Relaxed structures from a DFT study of the etch step (*C)3Si(OH) + HF(g) + H2O(g) → (*C)2SiF(OH) + *CH + H2O(g) (HF breaking the Si-C back bond, with H2O as the proton's relay) on 4H-SiC(0001), with one OH on each top Si atom

They can include metastable forms, forms that only their symmetry keeps from distorting, and reference structures, such as a clean host or a free molecule. Many lattices were held, and may come from another functional. Learned potentials proposed many of the starting structures, and made any amorphous part.

A slab (48 C, 1 F, 27 H, 13 O and 48 Si atoms), relaxed in r2SCAN+rVV10 with the first 36 atoms held:
137
Lattice="10.6518 0 0 -5.3259 9.2248 0 0 0 27.5" pbc="T T F"
H 0 0 6
H 5.326 0 6
H 2.663 1.538 6
H 7.989 1.538 6
H 0 3.075 6
H 5.326 3.075 6
H -2.663 4.613 6
H 2.663 4.613 6
H 0 6.15 6
H 5.326 6.15 6
H -2.663 7.688 6
H 2.663 7.688 6
C 0 0 7.098
C 5.326 0 7.098
C 2.663 1.537 7.098
C 7.989 1.537 7.098
C 0 3.075 7.098
C 5.326 3.075 7.098
C -2.663 4.612 7.098
C 2.663 4.612 7.098
C 0 6.15 7.098
C 5.326 6.15 7.098
C -2.663 7.687 7.098
C 2.663 7.687 7.098
Si 3.551 0 7.729
Si 8.877 0 7.729
Si 0.888 1.537 7.729
Si 6.214 1.537 7.729
Si -1.775 3.075 7.729
Si 3.551 3.075 7.729
Si 0.888 4.612 7.729
Si 6.213 4.612 7.729
Si -1.775 6.15 7.729
Si 3.551 6.15 7.729
Si -4.438 7.687 7.729
Si 0.888 7.687 7.729
C 3.55 0.001 9.612
C 8.876 0 9.613
C 0.884 1.543 9.622
C 6.215 1.536 9.612
C -1.775 3.076 9.62
C 3.552 3.075 9.612
C 0.887 4.611 9.618
C 6.217 4.611 9.618
C -1.775 6.149 9.619
C 3.551 6.15 9.612
C -4.438 7.688 9.612
C 0.886 7.683 9.618
Si 5.326 0 10.241
Si 10.65 0 10.244
Si 2.663 1.539 10.242
Si 7.989 1.535 10.244
Si 5.327 3.072 10.241
Si 2.666 4.612 10.24
Si -0.001 6.145 10.248
Si 5.327 6.15 10.24
Si -2.664 7.69 10.241
Si 2.664 7.688 10.242
Si -0.004 3.081 10.257
Si -2.66 4.612 10.251
C 2.662 1.54 12.118
C 7.991 1.535 12.124
C 5.328 3.068 12.117
C -2.66 4.613 12.148
C 2.667 4.613 12.116
C 0 6.146 12.144
C 5.327 6.148 12.116
C -2.663 7.69 12.118
C 2.664 7.689 12.12
C 0.002 9.223 12.117
C 5.325 9.223 12.121
C -0.008 3.089 12.163
Si 1.774 0.004 12.756
Si 7.101 0 12.763
Si 4.438 1.531 12.756
Si 9.761 1.527 12.771
Si 1.787 3.079 12.761
Si 7.096 3.062 12.764
Si -0.897 4.63 12.777
Si 4.444 4.606 12.753
Si -3.556 6.159 12.757
Si 1.79 6.151 12.755
Si -0.89 7.694 12.752
Si 4.439 7.681 12.758
C 4.439 1.513 14.638
C 9.77 1.503 14.649
C 7.083 3.04 14.647
C 1.805 3.074 14.638
C 4.452 4.596 14.628
C -3.551 6.157 14.637
C 1.817 6.152 14.638
C -0.883 7.682 14.628
C 4.446 7.668 14.644
C -3.544 9.224 14.636
C 1.778 9.223 14.647
C -0.884 4.56 14.751
Si 2.683 1.529 15.26
Si 7.995 1.517 15.303
Si 0.065 2.975 15.28
Si 5.307 3.043 15.277
Si 2.693 4.604 15.274
Si 7.848 4.587 15.277
Si 5.323 6.135 15.261
Si 0.106 6.267 15.285
Si -2.652 7.694 15.273
Si 2.688 7.707 15.27
Si 0.01 9.219 15.272
Si 5.344 9.191 15.266
H -0.993 4.907 15.821
O 7.981 1.39 16.911
O 2.759 1.583 16.901
O 0.247 2.959 16.889
O 5.332 3.044 16.907
O 2.709 4.611 16.918
O 7.806 4.74 16.884
O 5.289 6.124 16.905
O -0.06 6.296 16.874
O 2.773 7.738 16.909
O -2.579 7.799 16.906
O -5.182 9.118 16.905
O 0.055 9.154 16.908
H 1.957 1.963 17.298
H 4.652 2.495 17.325
H 3.433 5.143 17.291
H 6.011 5.602 17.3
H -3.359 8.23 17.296
H 2.053 8.231 17.335
H -0.679 8.65 17.299
H 4.682 8.762 17.347
H -0.54 2.986 17.54
H 8.289 2.067 17.563
H 8.241 4.126 17.569
H 0.272 5.751 17.67
F -1.643 3.225 18.416
H 1.283 4.396 18.472
O 0.623 4.953 18.912
H -0.15 4.378 19.052

A slab (48 C, 1 F, 27 H, 13 O and 48 Si atoms), relaxed in r2SCAN+rVV10 with the first 36 atoms held:
137
Lattice="10.6518 0 0 -5.3259 9.2248 0 0 0 27.5" pbc="T T F"
H 0 0 6
H 5.326 0 6
H 2.663 1.538 6
H 7.989 1.538 6
H 0 3.075 6
H 5.326 3.075 6
H -2.663 4.613 6
H 2.663 4.613 6
H 0 6.15 6
H 5.326 6.15 6
H -2.663 7.688 6
H 2.663 7.688 6
C 0 0 7.098
C 5.326 0 7.098
C 2.663 1.537 7.098
C 7.989 1.537 7.098
C 0 3.075 7.098
C 5.326 3.075 7.098
C -2.663 4.612 7.098
C 2.663 4.612 7.098
C 0 6.15 7.098
C 5.326 6.15 7.098
C -2.663 7.687 7.098
C 2.663 7.687 7.098
Si 3.551 0 7.729
Si 8.877 0 7.729
Si 0.888 1.537 7.729
Si 6.214 1.537 7.729
Si -1.775 3.075 7.729
Si 3.551 3.075 7.729
Si 0.888 4.612 7.729
Si 6.213 4.612 7.729
Si -1.775 6.15 7.729
Si 3.551 6.15 7.729
Si -4.438 7.687 7.729
Si 0.888 7.687 7.729
C 3.55 0.001 9.612
C 8.876 0 9.612
C 0.884 1.542 9.621
C 6.215 1.536 9.612
C -1.775 3.076 9.62
C 3.552 3.075 9.612
C 0.887 4.611 9.618
C 6.218 4.611 9.618
C -1.775 6.149 9.619
C 3.551 6.15 9.612
C -4.438 7.688 9.611
C 0.886 7.684 9.618
Si 5.326 0 10.241
Si 10.65 -0.001 10.243
Si 2.663 1.539 10.241
Si 7.989 1.536 10.244
Si 5.327 3.072 10.242
Si 2.666 4.612 10.24
Si -0.001 6.145 10.248
Si 5.327 6.15 10.24
Si -2.664 7.69 10.241
Si 2.664 7.688 10.241
Si -0.004 3.081 10.257
Si -2.659 4.612 10.252
C 2.661 1.54 12.117
C 7.99 1.535 12.123
C 5.328 3.069 12.118
C 2.667 4.614 12.116
C 0 6.147 12.144
C 5.327 6.148 12.116
C -2.664 7.69 12.118
C 2.664 7.689 12.119
C 0.001 9.223 12.117
C 5.324 9.222 12.12
C -0.008 3.088 12.161
C -2.659 4.613 12.15
Si 1.773 0.003 12.756
Si 7.101 0.001 12.763
Si 4.437 1.532 12.756
Si 9.761 1.526 12.769
Si 1.787 3.079 12.761
Si 7.096 3.062 12.765
Si -0.893 4.629 12.778
Si 4.443 4.606 12.754
Si -3.556 6.159 12.758
Si 1.79 6.152 12.754
Si -0.89 7.695 12.751
Si 4.439 7.681 12.757
C 7.102 -0.001 14.647
C 4.436 1.514 14.638
C 9.767 1.5 14.647
C 7.08 3.041 14.648
C 1.802 3.074 14.638
C 4.45 4.596 14.629
C -3.552 6.156 14.638
C 1.815 6.152 14.638
C -0.886 7.685 14.628
C 4.444 7.666 14.644
C -3.547 9.224 14.636
C -0.895 4.553 14.751
Si 2.68 1.529 15.259
Si 7.993 1.518 15.302
Si 0.061 2.971 15.277
Si 5.306 3.044 15.277
Si 2.69 4.604 15.274
Si 7.856 4.587 15.278
Si 5.323 6.134 15.261
Si 0.107 6.279 15.287
Si -2.655 7.694 15.274
Si 2.687 7.708 15.27
Si 0.008 9.222 15.272
Si 5.341 9.189 15.265
H -0.939 4.91 15.822
O 7.982 1.39 16.911
O 2.756 1.584 16.901
O 0.245 2.956 16.886
O 5.328 3.044 16.908
O 2.706 4.612 16.918
O 7.802 4.741 16.886
O 5.287 6.123 16.905
O -0.062 6.292 16.874
O 2.77 7.738 16.909
O -2.58 7.801 16.907
O -5.185 9.117 16.904
O 0.056 9.154 16.908
H 1.951 1.962 17.296
H 4.635 2.508 17.324
H 3.429 5.146 17.291
H 6.01 5.602 17.3
H -3.359 8.229 17.299
H 2.054 8.236 17.336
H -0.685 8.662 17.302
H 4.68 8.76 17.347
H -0.541 2.982 17.539
H 8.289 2.066 17.563
H 8.239 4.13 17.568
H 0.267 5.747 17.677
F -1.636 3.223 18.418
H 1.279 4.398 18.478
O 0.609 4.953 18.909
H -0.161 4.371 19.041

A slab (48 C, 1 F, 27 H, 13 O and 48 Si atoms), relaxed in r2SCAN+rVV10 with the first 36 atoms held:
137
Lattice="10.6518 0 0 -5.3259 9.2248 0 0 0 27.5" pbc="T T F"
H 0 0 6
H 5.326 0 6
H 2.663 1.538 6
H 7.989 1.538 6
H 0 3.075 6
H 5.326 3.075 6
H -2.663 4.613 6
H 2.663 4.613 6
H 0 6.15 6
H 5.326 6.15 6
H -2.663 7.688 6
H 2.663 7.688 6
C 0 0 7.098
C 5.326 0 7.098
C 2.663 1.537 7.098
C 7.989 1.537 7.098
C 0 3.075 7.098
C 5.326 3.075 7.098
C -2.663 4.612 7.098
C 2.663 4.612 7.098
C 0 6.15 7.098
C 5.326 6.15 7.098
C -2.663 7.687 7.098
C 2.663 7.687 7.098
Si 3.551 0 7.729
Si 8.877 0 7.729
Si 0.888 1.537 7.729
Si 6.214 1.537 7.729
Si -1.775 3.075 7.729
Si 3.551 3.075 7.729
Si 0.888 4.612 7.729
Si 6.213 4.612 7.729
Si -1.775 6.15 7.729
Si 3.551 6.15 7.729
Si -4.438 7.687 7.729
Si 0.888 7.687 7.729
C 8.873 0.004 9.614
C 0.885 1.541 9.617
C 6.215 1.537 9.611
C -1.775 3.077 9.623
C 3.555 3.076 9.613
C 0.886 4.609 9.619
C 6.224 4.612 9.622
C -1.777 6.149 9.621
C 3.554 6.149 9.611
C 0.885 7.683 9.612
C 6.21 7.689 9.612
C -1.779 9.224 9.61
Si 5.323 -0.001 10.231
Si 10.648 0.003 10.24
Si 2.663 1.539 10.237
Si 5.333 3.075 10.244
Si 2.665 4.613 10.238
Si -0.002 6.145 10.246
Si 5.332 6.149 10.244
Si -2.67 7.687 10.244
Si 2.662 7.686 10.233
Si 7.987 1.542 10.251
Si -0.004 3.075 10.256
Si -2.655 4.613 10.269
C 10.645 0.003 12.118
C 2.663 1.54 12.113
C 7.983 1.544 12.137
C 5.337 3.075 12.12
C 2.663 4.614 12.116
C -0.001 6.145 12.137
C 5.334 6.145 12.121
C -2.674 7.688 12.122
C 2.661 7.688 12.106
C -0.005 9.223 12.101
C -0.003 3.07 12.16
C -2.642 4.613 12.179
Si 4.441 1.537 12.739
Si 4.443 4.607 12.747
Si 1.782 6.155 12.748
Si -0.9 7.696 12.737
Si 4.435 7.682 12.737
Si 1.765 9.222 12.742
Si 1.769 0.006 12.751
Si 9.749 1.521 12.777
Si 1.786 3.077 12.752
Si 7.101 3.081 12.808
Si -0.863 4.612 12.794
Si -3.547 6.15 12.802
C 1.76 0.019 14.634
C 4.437 1.532 14.613
C 1.785 3.079 14.635
C 4.433 4.599 14.622
C 1.777 6.158 14.639
C -0.918 7.718 14.609
C 4.419 7.676 14.608
C 1.75 9.215 14.61
C 9.729 1.486 14.689
C 7.08 3.07 14.703
C -0.905 4.647 14.747
C 7.096 6.147 14.686
Si 5.314 0.005 15.241
Si 2.691 1.536 15.241
Si 5.3 6.151 15.23
Si 2.657 7.704 15.239
Si 7.937 1.506 15.312
Si 0.064 2.906 15.3
Si 5.309 3.057 15.26
Si 2.674 4.621 15.257
Si 0.032 6.297 15.258
Si -2.68 7.704 15.264
Si 5.324 9.167 15.257
Si 7.937 4.565 15.523
H -0.415 4.592 15.761
F -1.866 3.41 16.639
O 7.817 1.195 16.94
O 2.831 1.615 16.886
O 0.453 2.829 16.913
O 5.354 2.964 16.911
O 2.81 4.659 16.907
O -0.139 6.122 16.859
O 5.116 6.193 16.878
O 2.673 7.711 16.879
O -2.552 7.905 16.898
O 5.41 9.071 16.907
O -0.005 9.154 16.88
O 7.408 5.162 17.021
H 3.639 5.139 17.141
H 5.947 5.792 17.247
H 2.347 8.555 17.244
H -0.827 8.762 17.231
H 2.047 2.052 17.27
H 4.558 2.527 17.264
H -3.321 8.365 17.272
H 4.822 8.389 17.273
H 7.078 1.671 17.35
H -0.318 2.653 17.468
H 0.504 6.259 17.603
H 7.725 4.619 17.748
H 1.974 5.356 18.33
O 1.434 5.901 18.939
H 0.936 5.265 19.464

A slab (48 C, 1 F, 27 H, 13 O and 48 Si atoms), relaxed in r2SCAN+rVV10 with the first 36 atoms held:
137
Lattice="10.6518 0 0 -5.3259 9.2248 0 0 0 27.5" pbc="T T F"
H 0 0 6
H 5.326 0 6
H 2.663 1.538 6
H 7.989 1.538 6
H 0 3.075 6
H 5.326 3.075 6
H -2.663 4.613 6
H 2.663 4.613 6
H 0 6.15 6
H 5.326 6.15 6
H -2.663 7.688 6
H 2.663 7.688 6
C 0 0 7.098
C 5.326 0 7.098
C 2.663 1.537 7.098
C 7.989 1.537 7.098
C 0 3.075 7.098
C 5.326 3.075 7.098
C -2.663 4.612 7.098
C 2.663 4.612 7.098
C 0 6.15 7.098
C 5.326 6.15 7.098
C -2.663 7.687 7.098
C 2.663 7.687 7.098
Si 3.551 0 7.729
Si 8.877 0 7.729
Si 0.888 1.537 7.729
Si 6.214 1.537 7.729
Si -1.775 3.075 7.729
Si 3.551 3.075 7.729
Si 0.888 4.612 7.729
Si 6.213 4.612 7.729
Si -1.775 6.15 7.729
Si 3.551 6.15 7.729
Si -4.438 7.687 7.729
Si 0.888 7.687 7.729
C 8.872 0.011 9.617
C 0.89 1.531 9.6
C 6.209 1.539 9.619
C -1.778 3.079 9.621
C 3.555 3.073 9.618
C 0.891 4.612 9.607
C 6.218 4.612 9.629
C -1.778 6.147 9.62
C 3.557 6.153 9.62
C 0.891 7.692 9.599
C 6.209 7.685 9.62
C -1.78 9.214 9.618
Si 10.648 0.003 10.238
Si 2.661 1.532 10.232
Si 0.006 3.065 10.222
Si 2.667 4.613 10.238
Si 0.006 6.159 10.221
Si 2.662 7.695 10.234
Si -0.002 9.22 10.235
Si 7.98 1.55 10.257
Si 5.331 3.076 10.26
Si -2.663 4.614 10.273
Si 5.332 6.148 10.265
Si -2.673 7.675 10.259
C 10.644 0.005 12.114
C 2.658 1.527 12.106
C 0.018 3.053 12.086
C 2.665 4.615 12.115
C 0.016 6.169 12.081
C 2.659 7.703 12.107
C -0.006 9.214 12.11
C 7.971 1.561 12.153
C 5.331 3.076 12.156
C -2.638 4.613 12.186
C 5.335 6.146 12.163
C -2.682 7.665 12.155
Si 4.426 1.517 12.733
Si 1.784 3.07 12.735
Si -0.808 4.612 12.692
Si 1.781 6.163 12.737
Si 4.424 7.699 12.746
Si 7.089 0.011 12.755
Si 9.753 1.541 12.752
Si 7.1 3.104 12.845
Si 4.429 4.612 12.778
Si -0.899 7.677 12.752
Si -3.564 9.217 12.753
Si 7.104 6.122 12.859
C -0.662 4.604 14.537
C 7.064 0.023 14.64
C 4.385 1.472 14.603
C 9.731 1.544 14.643
C 1.794 3.063 14.624
C 1.788 6.172 14.612
C -0.921 7.659 14.633
C 4.383 7.729 14.616
C -3.588 9.212 14.635
H -1.735 4.611 14.657
C 4.41 4.604 14.675
C 7.026 3.088 14.799
C 7.04 6.131 14.826
Si 2.634 1.51 15.218
Si 0.042 3.033 15.23
Si 2.632 4.623 15.244
Si 2.626 7.717 15.245
Si -0.03 9.19 15.241
Si 7.965 1.541 15.296
Si 5.2 2.99 15.257
Si 0.035 6.173 15.262
Si 5.2 6.215 15.295
Si -2.679 7.692 15.311
Si 5.298 9.223 15.252
Si 7.433 4.596 15.889
F -1.857 4.532 16.739
O 8.123 1.548 16.941
O 2.697 1.562 16.88
O 5.063 2.757 16.902
O 0.184 2.859 16.877
O 2.592 4.616 16.9
O 0.021 6.394 16.864
O 4.92 6.45 16.904
O 2.63 7.745 16.892
O -5.253 9.174 16.901
O 0.057 9.173 16.891
O -2.58 7.829 16.951
H 1.885 1.958 17.248
H 4.23 2.309 17.177
H 1.742 7.916 17.247
H -0.586 2.409 17.263
O 6.531 4.627 17.263
H 3.036 5.403 17.263
H -3.321 8.335 17.322
H 4.788 8.527 17.293
H -0.64 8.629 17.298
H 7.324 1.326 17.439
H 5.904 3.869 17.425
H 5.521 5.861 17.413
H 0.21 5.749 17.589
H 1.291 4.372 18.322
O 0.686 4.852 18.914
H -0.052 4.249 19.046

A slab (48 C, 1 F, 27 H, 13 O and 48 Si atoms), relaxed in r2SCAN+rVV10 with the first 36 atoms held:
137
Lattice="10.6518 0 0 -5.3259 9.2248 0 0 0 27.5" pbc="T T F"
H 0 0 6
H 5.326 0 6
H 2.663 1.538 6
H 7.989 1.538 6
H 0 3.075 6
H 5.326 3.075 6
H -2.663 4.613 6
H 2.663 4.613 6
H 0 6.15 6
H 5.326 6.15 6
H -2.663 7.688 6
H 2.663 7.688 6
C 0 0 7.098
C 5.326 0 7.098
C 2.663 1.537 7.098
C 7.989 1.537 7.098
C 0 3.075 7.098
C 5.326 3.075 7.098
C -2.663 4.612 7.098
C 2.663 4.612 7.098
C 0 6.15 7.098
C 5.326 6.15 7.098
C -2.663 7.687 7.098
C 2.663 7.687 7.098
Si 3.551 0 7.729
Si 8.877 0 7.729
Si 0.888 1.537 7.729
Si 6.214 1.537 7.729
Si -1.775 3.075 7.729
Si 3.551 3.075 7.729
Si 0.888 4.612 7.729
Si 6.213 4.612 7.729
Si -1.775 6.15 7.729
Si 3.551 6.15 7.729
Si -4.438 7.687 7.729
Si 0.888 7.687 7.729
C 3.551 0.002 9.614
C 8.876 -0.001 9.616
C 0.886 1.537 9.616
C 6.214 1.537 9.613
C -1.775 3.076 9.616
C 3.55 3.077 9.615
C 0.888 4.611 9.617
C 6.215 4.613 9.615
C -1.774 6.151 9.616
C 3.551 6.151 9.616
C -4.438 7.688 9.613
C 0.888 7.685 9.617
Si 5.327 0 10.241
Si 2.662 1.54 10.242
Si 7.989 1.538 10.243
Si 0 3.075 10.247
Si 5.327 3.075 10.241
Si -2.661 4.614 10.246
Si 2.663 4.615 10.246
Si 0 6.147 10.248
Si 5.327 6.15 10.243
Si -2.663 7.689 10.241
Si 2.662 7.686 10.247
Si 5.325 9.223 10.244
C 5.328 -0.001 12.12
C 2.662 1.542 12.123
C 7.989 1.541 12.124
C 0.002 3.073 12.133
C 5.327 3.073 12.12
C -2.66 4.615 12.128
C 2.663 4.619 12.128
C -0.001 6.145 12.134
C 5.328 6.149 12.124
C -2.664 7.692 12.121
C 2.661 7.687 12.133
C 5.324 9.22 12.126
Si 1.773 0.006 12.755
Si 7.102 0.005 12.759
Si 4.439 1.536 12.751
Si 9.764 1.531 12.761
Si 1.78 3.082 12.763
Si 7.101 3.08 12.758
Si -0.888 4.606 12.775
Si 4.441 4.611 12.757
Si -3.548 6.154 12.759
Si 1.773 6.152 12.775
Si -0.888 7.688 12.751
Si 4.438 7.681 12.764
C 1.777 0.015 14.646
C 4.443 1.53 14.638
C 7.104 3.087 14.644
C 4.448 4.607 14.639
C -3.54 6.162 14.648
C -0.885 7.689 14.633
C 7.108 0.014 14.651
C 9.769 1.521 14.651
C 1.789 3.088 14.656
C -0.881 4.597 14.682
C 1.774 6.157 14.681
C 4.439 7.672 14.659
Si 5.339 0 15.247
Si -2.652 7.707 15.24
Si 2.68 1.549 15.251
Si 8 1.558 15.258
Si 0.021 3.048 15.265
Si 5.336 3.066 15.254
Si -2.665 4.623 15.282
Si 2.682 4.618 15.277
Si 5.338 6.14 15.262
Si -0.006 6.156 15.266
Si 2.67 7.705 15.271
Si -5.316 9.207 15.267
O 2.799 1.582 16.904
O 8.113 1.65 16.902
O 0.189 2.934 16.899
O 5.415 3.009 16.903
O 2.726 4.595 16.93
O 7.859 4.778 16.907
O 5.316 6.126 16.914
O -0.06 6.254 16.925
O -2.499 7.772 16.894
O 2.777 7.769 16.919
O -5.191 9.13 16.913
O 0.129 9.21 16.898
H -0.903 6.637 17.233
H 1.969 1.871 17.318
H 7.289 1.911 17.344
H 4.592 2.684 17.304
H 3.387 5.21 17.292
H 6.018 5.559 17.284
H -3.316 8.035 17.348
H 1.974 8.104 17.347
H 4.67 8.765 17.343
H -0.725 9.131 17.348
H -0.594 2.675 17.416
H -2.299 4.264 17.581
H 0.532 5.435 18.298
H 1.345 4.224 18.65
F -1.444 3.667 18.926
H -0.537 4.135 19.036
O 0.682 4.809 19.047

A slab (48 C, 1 F, 27 H, 13 O and 48 Si atoms), relaxed in r2SCAN+rVV10 with the first 36 atoms held:
137
Lattice="10.6518 0 0 -5.3259 9.2248 0 0 0 27.5" pbc="T T F"
H 0 0 6
H 5.326 0 6
H 2.663 1.538 6
H 7.989 1.538 6
H 0 3.075 6
H 5.326 3.075 6
H -2.663 4.613 6
H 2.663 4.613 6
H 0 6.15 6
H 5.326 6.15 6
H -2.663 7.688 6
H 2.663 7.688 6
C 0 0 7.098
C 5.326 0 7.098
C 2.663 1.537 7.098
C 7.989 1.537 7.098
C 0 3.075 7.098
C 5.326 3.075 7.098
C -2.663 4.612 7.098
C 2.663 4.612 7.098
C 0 6.15 7.098
C 5.326 6.15 7.098
C -2.663 7.687 7.098
C 2.663 7.687 7.098
Si 3.551 0 7.729
Si 8.877 0 7.729
Si 0.888 1.537 7.729
Si 6.214 1.537 7.729
Si -1.775 3.075 7.729
Si 3.551 3.075 7.729
Si 0.888 4.612 7.729
Si 6.213 4.612 7.729
Si -1.775 6.15 7.729
Si 3.551 6.15 7.729
Si -4.438 7.687 7.729
Si 0.888 7.687 7.729
C 3.55 0 9.616
C 8.877 0.001 9.614
C 0.887 1.538 9.616
C 6.214 1.536 9.615
C -1.776 3.077 9.616
C 3.551 3.075 9.614
C 0.888 4.612 9.615
C 6.214 4.612 9.616
C -1.776 6.151 9.616
C 3.552 6.151 9.615
C -4.438 7.687 9.616
C 0.888 7.686 9.615
Si 0 0.001 10.244
Si 2.663 1.539 10.243
Si 7.99 1.538 10.243
Si -0.001 3.076 10.246
Si 5.326 3.073 10.242
Si -2.663 4.615 10.247
Si 2.664 4.613 10.242
Si 0 6.149 10.244
Si 5.328 6.149 10.245
Si -2.663 7.688 10.247
Si 2.664 7.689 10.242
Si -0.001 9.223 10.244
C 0.001 -0.001 12.126
C 2.663 1.542 12.125
C 7.99 1.539 12.124
C -0.001 3.075 12.13
C 5.326 3.07 12.123
C -2.662 4.617 12.132
C 2.664 4.615 12.122
C 0.001 6.147 12.125
C 5.328 6.147 12.129
C -2.663 7.689 12.132
C 2.664 7.69 12.122
C -0.001 9.22 12.125
Si 1.776 0.007 12.761
Si 7.1 0.003 12.756
Si 4.438 1.532 12.759
Si 9.764 1.535 12.764
Si 1.776 3.081 12.759
Si 7.101 3.077 12.756
Si -0.886 4.613 12.769
Si 4.439 4.607 12.756
Si -3.55 6.154 12.772
Si 1.776 6.154 12.756
Si -0.886 7.681 12.765
Si 4.439 7.685 12.757
C 7.105 0.008 14.644
C 1.782 3.091 14.649
C 7.105 3.077 14.642
C 4.447 4.598 14.646
C 1.784 6.162 14.64
C 4.446 7.678 14.646
C 1.782 0.018 14.65
C -0.881 1.529 14.659
C 4.444 1.523 14.652
C -0.882 4.608 14.664
C -3.543 6.159 14.677
C -0.881 7.672 14.658
Si 5.34 3.057 15.25
Si 8 1.542 15.26
Si 2.675 1.559 15.261
Si 0.015 3.068 15.268
Si -2.652 4.606 15.269
Si 2.676 4.631 15.251
Si 0.021 6.14 15.283
Si 5.332 6.137 15.259
Si -2.649 7.71 15.263
Si 2.676 7.7 15.254
Si -5.312 9.211 15.26
Si 0.013 9.207 15.261
O 2.771 1.638 16.912
O 8.094 1.564 16.908
O 0.166 3.017 16.911
O 5.461 3.012 16.904
O -2.555 4.561 16.911
O 2.791 4.711 16.903
O 0.236 6.118 16.905
O 5.327 6.07 16.92
O -2.548 7.814 16.909
O 2.794 7.762 16.902
O -5.198 9.125 16.91
O 0.128 9.163 16.913
H 4.485 5.697 17.248
H 7.233 1.653 17.343
H 1.971 2.019 17.312
H 4.646 2.712 17.339
H 1.981 5.076 17.304
H 1.955 8.002 17.328
H -3.311 8.269 17.303
H -0.674 8.826 17.345
H 4.622 8.839 17.322
H -0.671 2.928 17.39
H 7.303 4.247 17.366
H -0.484 6.086 17.572
H 6.425 6.144 18.283
H -2.225 6.156 19.035
O 6.914 6.028 19.128
F -1.252 6.216 19.084
H 6.498 6.615 19.766

A slab (48 C, 1 F, 27 H, 13 O and 48 Si atoms), relaxed in r2SCAN+rVV10 with the first 36 atoms held:
137
Lattice="10.6518 0 0 -5.3259 9.2248 0 0 0 27.5" pbc="T T F"
H 0 0 6
H 5.326 0 6
H 2.663 1.538 6
H 7.989 1.538 6
H 0 3.075 6
H 5.326 3.075 6
H -2.663 4.613 6
H 2.663 4.613 6
H 0 6.15 6
H 5.326 6.15 6
H -2.663 7.688 6
H 2.663 7.688 6
C 0 0 7.098
C 5.326 0 7.098
C 2.663 1.537 7.098
C 7.989 1.537 7.098
C 0 3.075 7.098
C 5.326 3.075 7.098
C -2.663 4.612 7.098
C 2.663 4.612 7.098
C 0 6.15 7.098
C 5.326 6.15 7.098
C -2.663 7.687 7.098
C 2.663 7.687 7.098
Si 3.551 0 7.729
Si 8.877 0 7.729
Si 0.888 1.537 7.729
Si 6.214 1.537 7.729
Si -1.775 3.075 7.729
Si 3.551 3.075 7.729
Si 0.888 4.612 7.729
Si 6.213 4.612 7.729
Si -1.775 6.15 7.729
Si 3.551 6.15 7.729
Si -4.438 7.687 7.729
Si 0.888 7.687 7.729
C 3.551 0.001 9.615
C 8.877 0.001 9.614
C 0.887 1.538 9.616
C 6.214 1.535 9.616
C -1.776 3.076 9.616
C 3.55 3.076 9.614
C 0.887 4.612 9.616
C 6.214 4.612 9.615
C -1.775 6.151 9.616
C 3.551 6.151 9.615
C -4.437 7.687 9.616
C 0.888 7.686 9.616
Si 0 0 10.244
Si 2.663 1.54 10.242
Si 7.99 1.538 10.243
Si -0.001 3.075 10.246
Si 5.326 3.073 10.241
Si -2.662 4.614 10.245
Si 2.663 4.614 10.243
Si -0.001 6.149 10.246
Si 5.326 6.149 10.243
Si -2.662 7.689 10.245
Si 2.664 7.689 10.244
Si -0.001 9.222 10.245
C 2.663 1.543 12.123
C 7.99 1.54 12.124
C 0 3.073 12.129
C 5.325 3.07 12.121
C -2.662 4.617 12.129
C 2.664 4.617 12.123
C 0 6.147 12.13
C 5.326 6.147 12.125
C -2.661 7.692 12.129
C 2.664 7.691 12.125
C -5.326 9.223 12.127
C -0.001 9.219 12.128
Si 1.776 0.008 12.757
Si 7.101 0.005 12.76
Si 4.438 1.531 12.758
Si 9.764 1.534 12.764
Si 1.777 3.082 12.759
Si 7.1 3.078 12.755
Si -0.887 4.609 12.768
Si 4.439 4.607 12.756
Si -3.552 6.157 12.76
Si 1.777 6.157 12.761
Si -0.887 7.68 12.77
Si 4.439 7.682 12.76
C 1.782 0.019 14.647
C 7.106 0.015 14.649
C 4.443 1.52 14.649
C 1.782 3.094 14.648
C 7.103 3.084 14.639
C 4.446 4.597 14.644
C 1.781 6.168 14.647
C -0.881 1.526 14.659
C -0.885 4.6 14.665
C -3.547 6.166 14.653
C -0.884 7.668 14.672
C 4.446 7.674 14.652
Si 2.676 1.562 15.256
Si 7.999 1.555 15.266
Si 0.015 3.063 15.268
Si 5.338 3.056 15.252
Si -2.66 4.621 15.25
Si 2.678 4.636 15.255
Si 0.016 6.127 15.289
Si 5.336 6.131 15.264
Si -2.659 7.706 15.256
Si 2.676 7.706 15.261
Si -5.313 9.211 15.256
Si 0.015 9.209 15.264
O 2.773 1.634 16.907
O 8.09 1.613 16.91
O 0.185 3.041 16.907
O 5.439 2.992 16.904
O -2.602 4.655 16.894
O 2.808 4.715 16.904
O 5.412 6.043 16.918
O 0.174 6.114 16.922
O -2.653 7.83 16.923
O 2.796 7.781 16.908
O -5.178 9.136 16.906
O 0.131 9.158 16.914
H -3.428 8.356 17.213
H 7.277 1.938 17.326
H 1.986 2.036 17.314
H 4.632 2.641 17.316
H 7.182 4.817 17.296
H 2.023 5.104 17.324
H 4.586 5.683 17.287
H 1.991 8.117 17.333
H 4.672 8.806 17.343
H -0.619 2.964 17.442
H -0.666 8.827 17.355
H -0.329 5.521 17.515
H -2.576 6.856 18.378
F -0.744 4.796 19.093
H -1.498 5.407 19.238
O -2.542 6.484 19.289
H -3.439 6.196 19.485
